Relaxed structures from a DFT study of the gas-phase oxidative addition NbCp(CO)3 + Si2H6 → Nb(SiH3)2Cp(CO)3

They can include metastable forms and fragments. Learned potentials proposed many of the starting structures.

A free molecule (8 C, 11 H, 1 Nb, 3 O and 2 Si atoms, singlet), relaxed in ωB97X-D3(BJ):
25
pbc="F F F"
Nb -0.191 0.234 -0.195
C 0.946 -1.688 0.668
H 1.479 -1.642 1.617
C -0.416 -2.058 0.487
H -1.099 -2.388 1.269
C -0.709 -2.012 -0.907
H -1.668 -2.25 -1.366
C 0.471 -1.621 -1.589
H 0.582 -1.503 -2.667
C 1.496 -1.424 -0.618
H 2.536 -1.181 -0.831
C -2.107 0.936 -0.639
O -3.161 1.294 -0.912
C 0.155 1.679 1.229
O 0.366 2.469 2.043
C -0.137 1.592 -1.781
O -0.118 2.308 -2.676
Si -1.846 0.192 1.868
H -2.447 1.486 2.277
H -1.128 -0.373 3.046
H -2.981 -0.731 1.575
Si 2.116 1.508 -0.43
H 3.045 1.016 0.626
H 2.079 2.99 -0.351
H 2.738 1.167 -1.743

The reactants' complex (8 C, 11 H, 1 Nb, 3 O and 2 Si atoms, singlet), relaxed in ωB97X-D3(BJ):
25
pbc="F F F"
Nb 0.637 -0.639 0.234
C -0.181 0.429 2.207
H 0.372 1.243 2.673
C -1.188 0.566 1.201
H -1.565 1.507 0.798
C -1.688 -0.73 0.896
H -2.473 -0.962 0.178
C -0.986 -1.664 1.703
H -1.137 -2.744 1.704
C -0.065 -0.952 2.519
H 0.608 -1.389 3.256
C 0.431 -0.843 -1.809
O 0.266 -0.98 -2.941
C 2.653 -0.739 0.699
O 3.76 -0.767 1.002
C 1.257 -2.546 -0.386
O 1.61 -3.579 -0.732
Si 0.636 1.683 -1.107
H 1.718 1.912 -2.101
H 1.684 0.811 -0.031
H 0.651 2.847 -0.171
Si -1.401 1.851 -2.262
H -2.357 0.808 -1.797
H -1.219 1.696 -3.728
H -2.023 3.181 -2.005
